Relaxed surfaces of ZrY4GaS4 (I4/m)

Miller indices refer to the conventional cell with roughly a = 8.7 Å, c = 5.4 Å. A slab's termination, or an adsorbate's site, needn't be the most stable one. Unless it was free, the lattice is the bulk crystal's, which may come from another functional.

A (310) slab (4 Ga, 16 S, 16 Y and 4 Zr atoms), relaxed in PBEsol:
40
Lattice="5.4417 0 0 2.7209 13.6777 0 0 0 23.6132" pbc="T T F"
Ga 2.721 2.719 7.46
S 5.442 0.063 7.641
S 5.442 5.432 7.616
S 2.721 8.217 7.553
S 5.442 10.908 7.603
Y 2.721 10.998 7.747
Zr 5.443 2.742 7.95
Y 2.72 5.479 7.882
Y 5.441 8.193 7.903
Y 5.443 13.618 7.884
Y 2.721 2.714 10.42
S 5.442 2.758 10.445
Y 5.442 5.496 10.39
Ga 2.721 10.94 10.427
Zr 5.442 10.911 10.436
Y 5.442 0.048 10.464
S 2.721 5.46 10.533
Y 2.721 8.169 10.461
S 5.441 8.242 10.488
S 5.443 13.62 10.511
Y 5.442 2.687 13.149
S 2.72 2.793 13.102
S 2.722 8.172 13.125
S 5.441 10.953 13.08
Y 2.721 0.022 13.193
Zr 2.721 5.502 13.177
Ga 5.442 5.473 13.186
Y 5.442 8.244 13.152
Y 2.72 10.917 13.223
S 2.721 13.655 13.168
Y 2.72 2.795 15.729
Y 2.721 8.22 15.711
Y 5.442 10.934 15.731
Zr 2.719 13.671 15.663
Y 5.441 5.415 15.866
S 5.441 2.672 15.972
S 2.721 5.506 16.01
S 2.721 10.981 15.997
S 5.442 8.196 16.061
Ga 2.72 0.016 16.153

A (001) slab (4 Ga, 16 S, 16 Y and 4 Zr atoms), relaxed in PBEsol:
40
Lattice="8.6505 0 0 0 8.6505 0 0 0 23.4626" pbc="T T F"
Ga 4.325 4.325 7.451
S 6.142 0.853 7.554
S 0.853 2.509 7.554
S 7.798 6.142 7.554
S 2.509 7.798 7.554
Y 3.458 1.691 7.772
Y 6.959 3.458 7.772
Y 1.691 5.193 7.772
Y 5.193 6.959 7.772
Zr 0 0 7.927
Zr 4.325 4.325 10.271
Y 6.006 0.879 10.389
S 3.465 1.781 10.376
Y 0.879 2.644 10.389
S 6.869 3.465 10.376
S 1.781 5.185 10.376
Y 7.772 6.006 10.389
S 5.185 6.869 10.376
Y 2.644 7.772 10.389
Ga 0 0 10.487
Ga 4.325 4.325 12.975
S 6.107 0.86 13.087
Y 3.447 1.681 13.073
S 0.86 2.544 13.087
Y 6.97 3.447 13.073
Y 1.681 5.204 13.073
S 7.791 6.107 13.087
Y 5.204 6.97 13.073
S 2.544 7.791 13.087
Zr 0 0 13.192
Zr 4.325 4.325 15.536
Y 6.017 0.867 15.69
Y 0.867 2.634 15.69
Y 7.783 6.017 15.69
Y 2.634 7.783 15.69
S 3.473 1.816 15.909
S 6.834 3.473 15.909
S 1.816 5.178 15.909
S 5.178 6.834 15.909
Ga 0 0 16.012

A (110) slab (3 Ga, 12 S, 12 Y and 3 Zr atoms), relaxed in PBEsol:
30
Lattice="5.4417 0 0 2.7209 6.1168 0 0 0 32.473" pbc="T T F"
S 2.721 1.267 7.628
Y 5.442 1.428 7.82
S 5.442 3.799 8.871
Y 2.721 3.574 9.021
Zr 2.721 0.007 10.131
Ga 5.442 0.007 10.08
S 2.721 2.411 11.363
Y 5.442 2.483 11.378
S 5.442 4.945 12.519
Y 2.721 4.877 12.598
S 5.442 1.188 13.837
Y 2.721 1.259 13.771
Y 5.442 3.661 14.957
S 2.721 3.706 15.06
Zr 0 0 16.237
Ga 2.721 0 16.237
S 5.442 2.411 17.413
Y 2.721 2.456 17.516
S 2.721 4.929 18.636
Y 5.442 4.858 18.702
Y 5.442 1.24 19.875
S 2.721 1.172 19.954
Y 2.721 3.634 21.095
S 5.442 3.706 21.11
Zr 5.442 6.11 22.342
Ga 2.721 6.11 22.393
Y 5.442 2.543 23.452
S 2.721 2.318 23.602
Y 2.721 4.689 24.653
S 5.442 4.85 24.845

A (100) slab (3 Ga, 12 S, 12 Y and 3 Zr atoms), relaxed in PBEsol with the first 10 atoms held:
30
Lattice="5.4417 0 0 0 8.6505 0 0 0 27.4593" pbc="T T F"
Y 2.721 7.798 11.975
S 0 7.782 12.078
S 2.721 5.194 12.828
Y 0 5.177 12.931
S 0 2.538 13.747
Y 2.721 2.64 13.763
Zr 0 0 14.616
Ga 2.721 0 14.616
Y 2.721 6.01 15.468
S 0 6.113 15.484
S 2.721 3.382 7.656
Y 0 3.279 7.8
S 0 0.764 8.434
Y 2.721 0.887 8.769
S 2.721 6.859 9.349
Y 0 6.99 9.573
Ga 0 4.321 10.252
Zr 2.721 4.326 10.272
Y 0 1.692 11.17
S 2.721 1.799 11.209
S 2.721 3.422 16.333
Y 0 3.481 16.322
S 0 0.855 17.127
Y 2.721 0.795 17.308
Y 0 6.926 17.976
S 2.721 6.848 18.146
Zr 2.721 4.288 18.668
Ga 0 4.412 19.115
Y 0 1.772 19.61
S 2.721 1.875 19.813
